Relaxed structures from a DFT study of interstitial Na at the prismatic stacking fault on (11-20) in AlN (P63mc)

They can include metastable forms and reference structures, such as a clean host or a free molecule. Learned potentials proposed many of the starting structures, and made any amorphous part.

A guest at one site (Al120N120Na, charge +1), relaxed in r2SCAN:
241
Lattice="9.9579 0 0 0 10.7633 0 -2.4895 0 23.4933" pbc="T T T"
Al 0.02 0.896 0.717
N 3.1 0.897 0.721
Al 4.999 0.896 0.719
N 8.078 0.897 0.721
N 0.61 4.485 0.721
Al 2.51 4.485 0.72
N 5.589 4.484 0.723
Al 7.489 4.484 0.721
Al 0.02 6.278 0.718
N 3.1 6.278 0.72
Al 4.999 6.278 0.719
N 8.079 6.278 0.721
N 0.61 9.867 0.721
Al 2.51 9.867 0.719
N 5.589 9.866 0.722
Al 7.489 9.866 0.719
N 0.609 1.793 2.274
Al 2.509 1.793 2.27
N 5.588 1.792 2.276
Al 7.487 1.793 2.271
Al 0.019 3.586 2.269
N 3.099 3.587 2.276
Al 4.999 3.586 2.272
N 8.077 3.586 2.279
N 0.609 7.175 2.273
Al 2.509 7.175 2.269
N 5.588 7.174 2.275
Al 7.488 7.174 2.27
Al 0.019 8.968 2.268
N 3.099 8.968 2.274
Al 4.998 8.967 2.27
N 8.078 8.968 2.274
Al 0.018 0.893 3.818
N 3.097 0.896 3.828
Al 4.997 0.893 3.823
N 8.076 0.896 3.829
N 0.608 4.482 3.829
Al 2.509 4.484 3.823
N 5.587 4.481 3.833
Al 7.486 4.483 3.827
Al 0.018 6.275 3.817
N 3.098 6.277 3.826
Al 4.997 6.275 3.821
N 8.077 6.276 3.828
N 0.608 9.864 3.827
Al 2.508 9.866 3.82
N 5.587 9.863 3.828
Al 7.486 9.864 3.82
N 0.607 1.789 5.38
Al 2.508 1.794 5.373
N 5.584 1.788 5.386
Al 7.481 1.794 5.373
Al 0.016 3.579 5.369
N 3.097 3.587 5.385
Al 4.997 3.581 5.378
N 8.075 3.586 5.394
N 0.606 7.17 5.378
Al 2.507 7.175 5.37
N 5.585 7.169 5.383
Al 7.484 7.172 5.372
Al 0.017 8.964 5.37
N 3.094 8.969 5.381
Al 4.995 8.964 5.373
N 8.075 8.967 5.381
Al 0.009 0.888 6.913
N 3.09 0.906 6.937
Al 4.989 0.887 6.928
N 8.07 0.908 6.937
N 0.607 4.47 6.931
Al 2.509 4.489 6.925
N 5.583 4.464 6.948
Al 7.481 4.479 6.94
Al 0.01 6.258 6.909
N 3.096 6.277 6.928
Al 4.993 6.261 6.922
N 8.07 6.272 6.936
N 0.603 9.859 6.937
Al 2.504 9.875 6.921
N 5.583 9.86 6.933
Al 7.479 9.878 6.916
N 0.598 1.775 8.499
Al 2.503 1.807 8.489
N 5.583 1.782 8.5
Al 7.472 1.794 8.492
Al 0.038 3.589 8.475
N 3.079 3.596 8.502
Al 4.977 3.565 8.498
N 8.087 3.592 8.546
N 0.612 7.142 8.46
Al 2.504 7.19 8.468
N 5.586 7.165 8.476
Al 7.472 7.207 8.465
Al 0.014 8.908 8.458
Al 4.988 8.943 8.472
N 3.101 8.967 8.47
N 8.083 8.975 8.465
Al 0.071 0.696 9.912
N 3.087 0.929 10.004
Al 4.984 0.868 10.007
N 8.093 0.894 10.01
N 5.566 4.449 10.013
Al 2.497 4.505 10.024
Al 7.433 4.602 9.984
Al 0.012 6.309 9.998
Al 4.979 6.302 10.007
N 3.09 6.359 10.008
N 8.071 6.402 10.017
N 0.63 9.692 10.022
Al 2.531 9.822 10.014
N 5.578 9.779 10.014
Al 7.471 9.817 10
N 0.586 4.436 10.061
Na -0.878 2.691 10.914
Al 7.433 0.781 11.845
N 0.586 0.947 11.768
Al 2.497 0.878 11.805
N 5.566 0.934 11.816
N 3.087 4.454 11.825
Al 4.984 4.515 11.822
N 8.093 4.489 11.819
Al 2.531 6.324 11.815
Al 7.471 6.329 11.829
N 5.578 6.368 11.815
N 0.63 6.454 11.807
N 8.071 9.745 11.812
Al 0.012 9.837 11.831
N 3.09 9.788 11.821
Al 4.979 9.844 11.822
Al 0.071 4.687 11.917
N 3.079 1.787 13.327
Al 4.977 1.818 13.331
N 8.087 1.791 13.283
N 0.598 3.608 13.33
Al 2.503 3.576 13.339
N 5.583 3.601 13.329
Al 7.472 3.589 13.337
Al 0.038 1.794 13.354
Al 0.014 7.239 13.371
N 3.101 7.179 13.359
Al 4.988 7.204 13.357
N 8.083 7.172 13.363
Al 7.472 8.939 13.364
N 0.612 9.004 13.369
Al 2.504 8.957 13.361
N 5.586 8.982 13.353
N 0.607 0.913 14.898
Al 2.509 0.894 14.904
N 5.583 0.919 14.881
Al 7.481 0.904 14.889
Al 0.009 4.495 14.916
N 3.09 4.477 14.892
Al 4.989 4.496 14.901
N 8.07 4.475 14.892
N 0.603 6.288 14.892
Al 2.504 6.271 14.907
N 5.583 6.286 14.896
Al 7.479 6.269 14.913
Al 0.01 9.888 14.92
N 3.096 9.87 14.901
Al 4.993 9.886 14.907
N 8.07 9.875 14.893
N 3.097 1.796 16.444
N 8.075 1.797 16.434
N 0.607 3.594 16.448
N 5.584 3.595 16.443
N 3.094 7.177 16.448
N 8.075 7.179 16.448
N 5.585 8.977 16.446
Al 0.016 1.804 16.46
Al 4.997 1.802 16.451
Al 2.508 3.589 16.456
Al 7.481 3.589 16.455
Al 0.017 7.182 16.459
Al 4.995 7.182 16.456
N 0.606 8.976 16.451
Al 2.507 8.972 16.459
Al 7.484 8.974 16.456
N 0.608 0.902 18
Al 2.509 0.899 18.006
N 5.587 0.902 17.996
Al 7.486 0.9 18.001
N -1.882 4.488 17.999
Al 0.018 4.49 18.01
N 3.097 4.487 18.001
Al 4.997 4.49 18.007
N 0.608 6.282 18.002
Al 2.508 6.281 18.009
N 5.587 6.283 18.001
Al 7.486 6.282 18.009
N -1.881 9.871 18.001
Al 0.018 9.871 18.011
N 3.098 9.87 18.003
Al 4.997 9.872 18.008
N -1.88 1.797 19.55
Al 0.019 1.797 19.559
N 3.099 1.797 19.553
Al 4.999 1.797 19.557
N 0.609 3.59 19.554
Al 2.509 3.59 19.559
N 5.588 3.591 19.553
Al 7.487 3.59 19.558
N -1.88 7.179 19.555
Al 0.019 7.179 19.56
N 3.099 7.178 19.555
Al 4.998 7.179 19.559
N 0.609 8.972 19.556
Al 2.509 8.971 19.56
N 5.588 8.973 19.554
Al 7.488 8.972 19.559
N 0.61 0.899 21.107
Al 2.51 0.898 21.11
N 5.589 0.899 21.106
Al 7.489 0.899 21.107
N -1.88 4.486 21.107
Al 0.02 4.487 21.111
N 3.1 4.486 21.109
Al 4.999 4.487 21.11
N 0.61 6.28 21.108
Al 2.51 6.28 21.111
N 5.589 6.28 21.108
Al 7.488 6.28 21.11
N -1.879 9.869 21.107
Al 0.02 9.869 21.111
N 3.1 9.869 21.109
Al 4.999 9.869 21.11
N -1.879 1.795 22.66
Al 0.021 1.795 22.661
N 3.1 1.795 22.662
Al 4.999 1.795 22.661
N 0.61 3.588 22.661
Al 2.51 3.588 22.662
N 5.589 3.588 22.662
Al 7.489 3.588 22.661
N -1.879 7.177 22.661
Al 0.021 7.177 22.661
N 3.1 7.176 22.662
Al 4.999 7.176 22.661
N 0.61 8.97 22.661
Al 2.51 8.97 22.661
N 5.589 8.97 22.661
Al 7.489 8.97 22.66

A guest at one site (Al120N120Na, charge +1), relaxed in r2SCAN:
241
Lattice="9.9579 0 0 0 10.7633 0 -2.4895 0 23.4933" pbc="T T T"
Al 0.016 0.897 0.724
N 3.095 0.897 0.724
Al 4.995 0.897 0.722
N 8.074 0.897 0.726
N 0.605 4.485 0.724
Al 2.505 4.485 0.72
N 5.584 4.485 0.723
Al 7.484 4.485 0.722
Al 0.015 6.278 0.721
N 3.095 6.278 0.723
Al 4.995 6.278 0.721
N 8.074 6.278 0.724
N 0.606 9.867 0.724
Al 2.505 9.867 0.72
N 5.585 9.867 0.723
Al 7.484 9.867 0.722
N 0.604 1.795 2.282
Al 2.504 1.795 2.272
N 5.584 1.795 2.278
Al 7.484 1.796 2.275
Al 0.014 3.588 2.273
N 3.094 3.588 2.277
Al 4.994 3.588 2.273
N 8.073 3.589 2.279
N 0.605 7.177 2.277
Al 2.504 7.177 2.271
N 5.584 7.177 2.276
Al 7.483 7.177 2.272
Al 0.015 8.97 2.273
N 3.094 8.97 2.276
Al 4.994 8.97 2.272
N 8.073 8.971 2.278
Al 0.013 0.898 3.83
N 3.093 0.9 3.831
Al 4.994 0.898 3.825
N 8.072 0.9 3.836
N 0.603 4.486 3.832
Al 2.503 4.488 3.821
N 5.582 4.486 3.83
Al 7.482 4.488 3.825
Al 0.013 6.28 3.823
N 3.093 6.281 3.83
Al 4.993 6.279 3.823
N 8.072 6.282 3.831
N 0.604 9.869 3.831
Al 2.503 9.869 3.82
N 5.582 9.868 3.828
Al 7.482 9.87 3.824
N 0.602 1.796 5.397
Al 2.501 1.802 5.371
N 5.582 1.795 5.387
Al 7.482 1.8 5.381
Al 0.008 3.588 5.376
N 3.092 3.592 5.383
Al 4.993 3.587 5.376
N 8.069 3.593 5.388
N 0.602 7.177 5.383
Al 2.501 7.18 5.372
N 5.579 7.175 5.384
Al 7.48 7.181 5.375
Al 0.011 8.973 5.375
N 3.091 8.975 5.381
Al 4.992 8.97 5.373
N 8.07 8.976 5.386
Al 0.008 0.902 6.943
N 3.092 0.911 6.933
Al 4.993 0.892 6.927
N 0.597 4.473 6.94
Al 2.494 4.494 6.915
N 5.575 4.475 6.94
Al 7.474 4.494 6.93
Al 0.006 6.267 6.918
N 3.088 6.286 6.94
Al 4.989 6.269 6.924
N 8.068 6.284 6.935
N 0.597 9.873 6.939
Al 2.495 9.886 6.911
N 5.581 9.868 6.93
Al 7.478 9.884 6.924
N 8.068 0.917 6.95
N 0.614 1.789 8.549
Al 2.523 1.793 8.478
N 5.564 1.785 8.505
Al 7.462 1.816 8.501
Al -0.001 3.588 8.494
N 3.083 3.606 8.502
Al 4.988 3.574 8.492
N 8.068 3.6 8.503
N 0.61 7.17 8.468
Al 2.499 7.237 8.46
N 5.586 7.178 8.473
Al 7.473 7.202 8.475
Al -0.001 8.937 8.467
N 3.097 9.002 8.463
Al 4.989 8.955 8.47
N 8.071 8.98 8.478
Al 2.556 4.685 9.915
Al -0.04 0.779 9.987
Al 4.982 0.877 10.027
N 8.051 0.932 10.015
N 0.62 4.487 10.013
N 5.572 4.453 10.007
Al 7.468 4.513 10.01
Al -0.001 6.327 10.002
Al 5.016 6.322 10.017
N 8.063 6.366 10.017
N 3.115 6.453 10.024
N 0.598 9.743 10.02
Al 2.497 9.835 10.001
N 5.575 9.786 10.011
Al 7.464 9.842 10.01
N 3.071 0.945 10.063
Na 1.607 2.69 10.917
N 0.62 0.893 11.822
N 5.572 0.927 11.828
Al 7.469 0.867 11.824
N 3.071 4.434 11.771
N 8.051 4.448 11.819
Al 4.982 4.503 11.807
Al -0.039 4.6 11.847
Al 2.497 6.308 11.833
Al 7.464 6.301 11.824
N 0.598 6.4 11.814
N 5.575 6.357 11.824
N 3.115 9.69 11.81
Al -0.001 9.816 11.832
Al 5.016 9.82 11.818
N 8.063 9.777 11.818
Al 2.556 0.695 11.919
Al -0.001 1.792 13.34
N 3.083 1.774 13.333
Al 4.988 1.806 13.342
N 8.068 1.78 13.332
N 0.614 3.591 13.285
N 5.564 3.594 13.329
Al 7.462 3.563 13.334
Al 2.523 3.587 13.356
N 3.097 7.141 13.372
Al -0.001 7.206 13.367
Al 4.989 7.188 13.364
N 8.071 7.163 13.356
Al 2.499 8.906 13.374
Al 7.473 8.941 13.36
N 0.61 8.973 13.366
N 5.586 8.965 13.361
N 0.598 0.906 14.894
Al 2.494 0.886 14.919
N 5.575 0.904 14.895
Al 7.474 0.885 14.904
Al 0.008 4.478 14.891
N 3.092 4.468 14.901
Al 4.993 4.488 14.907
N 8.068 4.463 14.884
N 0.597 6.27 14.895
Al 2.495 6.257 14.923
N 5.581 6.275 14.904
Al 7.478 6.259 14.91
Al 0.007 9.876 14.916
N 3.088 9.857 14.894
Al 4.989 9.873 14.91
N 8.068 9.859 14.899
N 8.069 1.786 16.446
N 0.602 3.584 16.437
N 5.582 3.585 16.447
N 8.07 7.167 16.449
Al 0.008 1.792 16.458
N 3.092 1.787 16.451
Al 4.993 1.792 16.459
Al 2.501 3.577 16.463
Al 7.482 3.579 16.454
Al 0.011 7.17 16.459
N 3.091 7.168 16.453
Al 4.992 7.173 16.461
N 0.602 8.966 16.451
Al 2.501 8.962 16.462
N 5.579 8.968 16.451
Al 7.48 8.962 16.459
N 0.603 0.894 18.002
Al 2.503 0.891 18.013
N 5.582 0.894 18.004
Al 7.482 0.891 18.009
N -1.886 4.479 17.999
Al 0.013 4.482 18.004
N 3.093 4.48 18.003
Al 4.994 4.482 18.009
N 0.604 6.274 18.004
Al 2.503 6.274 18.014
N 5.583 6.275 18.006
Al 7.482 6.273 18.01
N -1.886 9.861 18.004
Al 0.013 9.863 18.011
N 3.093 9.862 18.004
Al 4.993 9.864 18.011
N -1.885 1.791 19.556
Al 0.014 1.791 19.561
N 3.094 1.791 19.557
Al 4.994 1.792 19.562
N 0.604 3.585 19.552
Al 2.504 3.584 19.562
N 5.584 3.585 19.556
Al 7.484 3.584 19.559
N -1.885 7.172 19.556
Al 0.015 7.172 19.561
N 3.094 7.173 19.558
Al 4.994 7.173 19.563
N 0.605 8.966 19.557
Al 2.504 8.966 19.563
N 5.584 8.966 19.558
Al 7.483 8.966 19.562
N 0.605 0.895 21.11
Al 2.505 0.895 21.114
N 5.585 0.895 21.111
Al 7.484 0.895 21.113
N -1.884 4.482 21.108
Al 0.016 4.483 21.11
N 3.095 4.483 21.11
Al 4.995 4.483 21.112
N 0.606 6.276 21.11
Al 2.505 6.276 21.114
N 5.585 6.276 21.112
Al 7.484 6.276 21.113
N -1.884 9.865 21.11
Al 0.015 9.865 21.112
N 3.095 9.865 21.11
Al 4.995 9.865 21.113
N -1.884 1.793 22.664
Al 0.016 1.793 22.663
N 3.095 1.793 22.664
Al 4.995 1.793 22.665
N 0.606 3.586 22.662
Al 2.505 3.586 22.664
N 5.585 3.586 22.664
Al 7.484 3.586 22.663
N -1.884 7.175 22.663
Al 0.016 7.175 22.663
N 3.095 7.175 22.664
Al 4.995 7.175 22.664
N 0.606 8.968 22.664
Al 2.505 8.968 22.664
N 5.585 8.968 22.665
Al 7.484 8.968 22.664

A guest at one site (Al120N120Na, charge +1), relaxed in r2SCAN:
241
Lattice="9.9579 0 0 0 10.7633 0 -2.4895 0 23.4933" pbc="T T T"
Al 0.015 0.898 0.718
N 3.095 0.899 0.719
Al 4.995 0.899 0.72
N 8.074 0.898 0.719
N 0.605 4.487 0.719
Al 2.505 4.488 0.719
N 5.584 4.488 0.72
Al 7.484 4.487 0.719
Al 0.015 6.28 0.719
N 3.095 6.281 0.719
Al 4.995 6.281 0.72
N 8.074 6.28 0.718
N 0.605 9.868 0.718
Al 2.505 9.869 0.72
N 5.584 9.869 0.721
Al 7.484 9.868 0.719
N 0.605 1.794 2.273
Al 2.505 1.796 2.269
N 5.584 1.795 2.274
Al 7.484 1.793 2.272
Al 0.015 3.587 2.269
N 3.095 3.589 2.272
Al 4.994 3.588 2.271
N 8.074 3.586 2.271
N 0.605 7.176 2.273
Al 2.505 7.178 2.27
N 5.584 7.177 2.273
Al 7.484 7.175 2.27
Al 0.015 8.969 2.269
N 3.094 8.971 2.273
Al 4.994 8.97 2.272
N 8.073 8.969 2.272
Al 0.014 0.893 3.819
N 3.094 0.899 3.824
Al 4.994 0.896 3.822
N 8.072 0.892 3.828
N 0.605 4.482 3.826
Al 2.504 4.488 3.821
N 5.583 4.484 3.827
Al 7.483 4.481 3.821
Al 0.014 6.275 3.82
N 3.094 6.281 3.825
Al 4.993 6.278 3.821
N 8.073 6.274 3.824
N 0.604 9.863 3.827
Al 2.504 9.869 3.823
N 5.583 9.866 3.829
Al 7.482 9.863 3.823
N 0.602 1.786 5.38
Al 2.504 1.799 5.369
N 5.583 1.792 5.382
Al 7.482 1.786 5.378
Al 0.013 3.579 5.369
N 3.092 3.593 5.38
Al 4.992 3.586 5.374
N 8.072 3.578 5.377
N 0.602 7.168 5.381
Al 2.503 7.181 5.37
N 5.582 7.174 5.38
Al 7.481 7.168 5.373
Al 0.012 8.96 5.371
N 3.091 8.975 5.384
Al 4.991 8.967 5.377
N 8.071 8.961 5.38
Al 0.007 0.873 6.914
N 3.091 0.912 6.93
Al 4.993 0.891 6.923
N 8.07 0.877 6.938
N 0.604 4.469 6.932
Al 2.504 4.502 6.922
N 5.577 4.48 6.935
Al 7.476 4.469 6.923
Al 0.008 6.26 6.92
N 3.089 6.296 6.932
Al 4.991 6.276 6.923
N 8.07 6.261 6.928
N 0.604 9.849 6.937
Al 2.505 9.881 6.927
N 5.574 9.86 6.941
Al 7.472 9.851 6.927
N 0.582 1.756 8.483
Al 2.478 1.83 8.461
N 5.609 1.793 8.484
Al 7.504 1.765 8.494
Al 0.007 3.549 8.459
N 3.094 3.603 8.481
Al 4.987 3.573 8.482
N 8.07 3.561 8.478
N 0.577 7.141 8.5
Al 2.475 7.21 8.471
N 5.606 7.183 8.477
Al 7.501 7.16 8.477
Al 0.004 8.938 8.466
N 3.086 8.991 8.498
Al 4.982 8.958 8.493
N 8.068 8.958 8.485
Al 0.035 0.846 10.027
Al 4.961 0.92 9.975
N 3.081 0.991 9.982
N 0.647 4.39 10.026
Al 2.553 4.513 10.014
N 5.542 4.451 10.017
Al 7.433 4.456 10.01
Al 0.01 6.157 10.022
N 8.081 6.222 10.024
Al 4.976 6.299 9.971
N 3.098 6.361 9.975
N 5.538 9.84 10.034
Al 7.431 9.808 10.041
Al 2.544 9.91 10.03
N 8.084 0.847 10.099
N 0.629 9.79 10.06
Al 0.014 3.507 11.529
N 8.045 3.592 11.533
Al 0.081 8.676 11.451
N 8.067 8.866 11.536
Al 7.366 1.778 11.578
N 0.641 6.892 11.62
Al 7.444 6.985 11.602
N 0.618 1.612 11.653
Al 2.465 1.059 11.771
N 5.593 1.118 11.762
N 3.093 4.532 11.839
Al 5.009 4.59 11.829
Al 2.487 6.397 11.761
N 5.613 6.467 11.759
Al 4.993 9.98 11.84
N 3.075 9.935 11.855
Na -0.897 10.701 12.433
N 3.078 1.867 13.346
Al 4.969 1.889 13.335
N 0.578 3.717 13.345
Al 2.481 3.663 13.344
N 5.616 3.668 13.338
N 3.08 7.226 13.33
Al 4.965 7.24 13.321
N 0.548 8.991 13.309
Al 2.458 9.013 13.333
N 5.591 9.028 13.335
N 8.096 1.757 13.387
Al 7.515 3.594 13.366
N 8.075 7.033 13.396
Al -0.004 7.13 13.41
Al 7.458 8.821 13.381
Al 0.054 1.945 13.483
N 8.078 9.85 14.83
N 0.616 0.901 14.893
Al 2.523 0.923 14.896
N 5.553 0.936 14.874
Al 7.446 0.883 14.894
Al 0.008 4.535 14.914
N 3.091 4.515 14.906
Al 4.983 4.525 14.908
N 8.074 4.47 14.908
Al 7.442 6.234 14.924
N 0.63 6.298 14.923
Al 2.525 6.31 14.902
N 5.552 6.32 14.884
Al 0.03 9.858 14.902
N 3.073 9.886 14.895
Al 4.971 9.904 14.9
N 3.088 1.814 16.449
N 8.065 1.776 16.441
N 0.596 3.595 16.44
N 5.581 3.607 16.442
N 8.064 7.173 16.444
N 0.598 8.98 16.448
N 5.583 8.998 16.433
Al 7.481 8.969 16.439
Al 0.007 1.8 16.468
Al 4.985 1.817 16.454
Al 2.499 3.607 16.455
Al 7.478 3.572 16.461
Al 0.008 7.188 16.47
N 3.093 7.202 16.454
Al 4.987 7.203 16.456
Al 2.501 8.988 16.458
N 0.603 0.903 18.002
Al 2.504 0.91 18.008
N 5.579 0.911 17.995
Al 7.477 0.897 18.008
N -1.888 4.486 17.997
Al 0.012 4.491 18.008
N 3.09 4.499 18.002
Al 4.99 4.499 18.007
N 0.602 6.285 18.003
Al 2.503 6.292 18.008
N 5.58 6.293 17.995
Al 7.479 6.282 18.01
N -1.888 9.868 17.985
Al 0.011 9.876 18.01
N 3.092 9.881 18.002
Al 4.992 9.882 18.004
N 5.583 8.979 19.547
N -1.886 1.797 19.551
Al 0.013 1.801 19.562
N 3.093 1.804 19.554
Al 4.992 1.804 19.558
N 0.603 3.593 19.552
Al 2.503 3.597 19.56
N 5.582 3.597 19.55
Al 7.481 3.592 19.559
N -1.886 7.18 19.553
Al 0.014 7.181 19.563
N 3.093 7.186 19.555
Al 4.992 7.185 19.558
N 0.603 8.976 19.552
Al 2.504 8.979 19.559
Al 7.482 8.973 19.553
N 0.605 0.901 21.106
Al 2.505 0.903 21.111
N 5.583 0.903 21.104
Al 7.483 0.901 21.109
N -1.885 4.489 21.106
Al 0.015 4.49 21.111
N 3.094 4.492 21.107
Al 4.993 4.492 21.11
N 0.605 6.283 21.107
Al 2.505 6.285 21.111
N 5.583 6.285 21.104
Al 7.483 6.283 21.111
N -1.885 9.87 21.101
Al 0.015 9.872 21.111
N 3.094 9.873 21.107
Al 4.994 9.873 21.109
N -1.884 1.797 22.659
Al 0.015 1.798 22.662
N 3.095 1.799 22.66
Al 4.994 1.798 22.662
N 0.605 3.591 22.659
Al 2.505 3.592 22.662
N 5.584 3.591 22.658
Al 7.484 3.591 22.661
N -1.884 7.179 22.659
Al 0.015 7.18 22.662
N 3.095 7.181 22.66
Al 4.994 7.18 22.661
N 0.605 8.973 22.659
Al 2.505 8.974 22.662
N 5.584 8.973 22.657
Al 7.484 8.972 22.659

A guest at one site (Al120N120Na, charge +1), relaxed in r2SCAN:
241
Lattice="9.9579 0 0 0 10.7633 0 -2.4895 0 23.4933" pbc="T T T"
Al 0.01 0.899 0.713
N 3.09 0.899 0.716
Al 4.989 0.901 0.712
N 8.068 0.901 0.719
N 0.6 4.487 0.717
Al 2.5 4.488 0.712
N 5.579 4.49 0.715
Al 7.478 4.49 0.713
Al 0.01 6.281 0.712
N 3.09 6.281 0.716
Al 4.989 6.283 0.712
N 8.068 6.283 0.719
N 0.6 9.869 0.721
Al 2.5 9.869 0.712
N 5.579 9.871 0.716
Al 7.479 9.871 0.714
N 0.598 1.795 2.272
Al 2.498 1.799 2.26
N 5.578 1.802 2.269
Al 7.477 1.802 2.264
Al 0.008 3.59 2.263
N 3.088 3.591 2.27
Al 4.988 3.595 2.263
N 8.067 3.595 2.272
N 0.599 7.178 2.27
Al 2.499 7.179 2.26
N 5.578 7.184 2.268
Al 7.477 7.184 2.264
Al 0.009 8.971 2.27
N 3.088 8.973 2.271
Al 4.989 8.977 2.263
N 8.068 8.977 2.276
Al 0.004 0.895 3.815
N 3.088 0.901 3.821
Al 4.989 0.908 3.815
N 8.064 0.909 3.828
N 0.597 4.484 3.825
Al 2.497 4.489 3.814
N 5.575 4.497 3.821
Al 7.475 4.498 3.816
Al 0.006 6.28 3.813
N 3.087 6.283 3.819
Al 4.988 6.29 3.815
N 8.065 6.291 3.827
N 0.597 9.866 3.838
Al 2.496 9.874 3.812
N 5.577 9.879 3.821
Al 7.477 9.88 3.818
N 0.592 1.774 5.381
Al 2.492 1.798 5.354
N 5.573 1.812 5.374
Al 7.469 1.815 5.369
Al 0.005 3.571 5.361
N 3.081 3.593 5.382
Al 4.984 3.605 5.368
N 8.065 3.606 5.38
N 0.591 7.171 5.378
Al 2.493 7.187 5.353
N 5.577 7.2 5.369
Al 7.472 7.201 5.367
Al 0.008 8.967 5.383
N 3.083 8.978 5.374
Al 4.986 8.986 5.365
N 8.068 8.996 5.39
Al -0.027 0.881 6.929
N 3.101 0.899 6.929
Al 5.008 0.921 6.926
N 8.038 0.934 6.949
N 0.601 4.469 6.914
Al 2.492 4.533 6.909
N 5.576 4.513 6.917
Al 7.468 4.523 6.914
Al -0.031 6.232 6.898
N 3.115 6.296 6.9
Al 5.01 6.308 6.921
N 8.037 6.319 6.939
Al 2.515 9.856 6.921
N 5.557 9.885 6.928
Al 7.456 9.902 6.923
N 0.605 9.848 6.993
Al 2.538 1.944 8.34
N 0.623 1.755 8.436
N 0.602 7.031 8.427
Al 2.481 7.128 8.412
Al -0.016 8.819 8.441
N 5.563 1.865 8.477
Al 7.454 1.887 8.488
Al 0.042 3.593 8.456
N 3.063 3.715 8.478
Al 4.966 3.661 8.479
N 8.101 3.667 8.485
N 5.565 7.224 8.492
Al 7.45 7.239 8.501
N 3.033 8.989 8.513
Al 4.943 9.011 8.489
N 8.076 9.026 8.488
Na 1.588 10.699 9.389
N 5.578 4.53 9.984
Al 7.494 4.588 9.994
N 5.56 9.934 9.968
Al 7.478 9.978 9.983
Al 4.95 1.057 10.051
N 8.078 1.116 10.061
Al 4.972 6.395 10.062
N 8.097 6.465 10.064
N 3.103 1.61 10.169
Al -0.107 1.776 10.244
N 3.126 6.89 10.203
Al -0.029 6.983 10.22
Al 2.499 3.505 10.294
N 0.572 3.591 10.29
N 0.594 8.864 10.287
Al 2.566 8.675 10.372
N 0.611 0.845 11.724
Al 2.519 0.844 11.795
Al 7.446 0.918 11.847
N 5.565 0.99 11.841
N 3.132 4.388 11.797
N 8.027 4.449 11.806
Al -0.04 4.454 11.812
Al 5.038 4.511 11.808
N 0.608 6.22 11.798
Al 2.495 6.155 11.801
N 5.583 6.359 11.847
Al -0.042 9.807 11.782
N 3.114 9.788 11.762
N 8.023 9.838 11.789
Al 5.029 9.908 11.793
Al 7.461 6.298 11.851
Al 0.031 1.763 13.328
N 3.067 1.755 13.339
N 8.093 1.791 13.339
N 0.597 3.559 13.344
N 5.579 3.601 13.342
Al 7.472 3.571 13.341
N 3.062 7.139 13.323
Al 0.028 7.158 13.345
N 8.091 7.181 13.346
N 0.595 8.956 13.338
N 5.571 8.989 13.325
Al 7.466 8.956 13.329
Al 4.963 1.829 13.362
Al 2.492 3.547 13.364
Al 4.96 7.208 13.352
Al 2.489 8.937 13.356
N 0.597 0.876 14.884
Al 2.492 0.872 14.908
N 5.576 0.91 14.893
Al 7.477 0.89 14.9
Al 0.003 4.467 14.9
N 3.089 4.468 14.89
Al 4.989 4.5 14.901
N 8.062 4.478 14.887
N 0.597 6.26 14.894
Al 2.493 6.259 14.902
N 5.574 6.295 14.891
Al 7.476 6.274 14.9
Al -0.001 9.849 14.896
N 3.089 9.847 14.886
Al 4.99 9.879 14.896
N 8.059 9.858 14.882
Al 0.008 1.784 16.445
N 3.087 1.784 16.442
N 8.068 1.79 16.441
N 0.599 3.576 16.446
N 5.577 3.591 16.443
Al 7.477 3.585 16.449
Al 0.008 7.166 16.45
N 3.087 7.166 16.441
N 8.067 7.172 16.443
N 0.597 8.959 16.443
N 5.576 8.973 16.439
Al 7.476 8.966 16.446
Al 4.989 1.797 16.454
Al 2.498 3.577 16.454
Al 4.988 7.179 16.453
Al 2.497 8.958 16.451
N 0.599 0.89 17.994
Al 2.499 0.891 18.003
N 5.579 0.897 17.999
Al 7.479 0.894 18.001
N -1.89 4.482 17.996
Al 0.009 4.479 18.001
N 3.089 4.48 17.997
Al 4.989 4.486 18.002
N 0.599 6.272 17.998
Al 2.499 6.273 18.002
N 5.578 6.279 17.998
Al 7.478 6.276 18.002
N -1.891 9.864 17.994
Al 0.009 9.861 18
N 3.089 9.861 17.995
Al 4.989 9.867 18
N -1.889 1.793 19.549
N 3.09 1.792 19.549
N -1.889 7.175 19.55
N 3.09 7.174 19.549
N 0.6 8.966 19.55
N 5.579 8.97 19.55
Al 0.011 1.791 19.55
Al 4.99 1.794 19.554
N 0.601 3.584 19.551
Al 2.5 3.585 19.553
N 5.579 3.587 19.551
Al 7.479 3.586 19.552
Al 0.01 7.173 19.552
Al 4.989 7.176 19.553
Al 2.5 8.967 19.552
Al 7.479 8.968 19.552
N 0.601 0.896 21.103
Al 2.5 0.896 21.104
N 5.58 0.898 21.105
Al 7.479 0.897 21.104
N -1.889 4.485 21.103
Al 0.011 4.484 21.103
N 3.09 4.485 21.103
Al 4.99 4.486 21.104
N 0.601 6.277 21.104
Al 2.5 6.278 21.104
N 5.58 6.28 21.105
Al 7.479 6.279 21.104
N -1.889 9.867 21.104
Al 0.011 9.866 21.103
N 3.09 9.867 21.102
Al 4.99 9.868 21.104
N -1.889 1.795 22.657
Al 0.011 1.795 22.653
N 3.09 1.796 22.656
Al 4.99 1.797 22.655
N 0.601 3.588 22.657
Al 2.5 3.59 22.655
N 5.58 3.59 22.658
Al 7.479 3.589 22.655
N -1.889 7.177 22.657
Al 0.011 7.177 22.653
N 3.09 7.178 22.656
Al 4.99 7.179 22.655
N 0.6 8.97 22.657
Al 2.5 8.971 22.655
N 5.58 8.972 22.659
Al 7.479 8.971 22.657
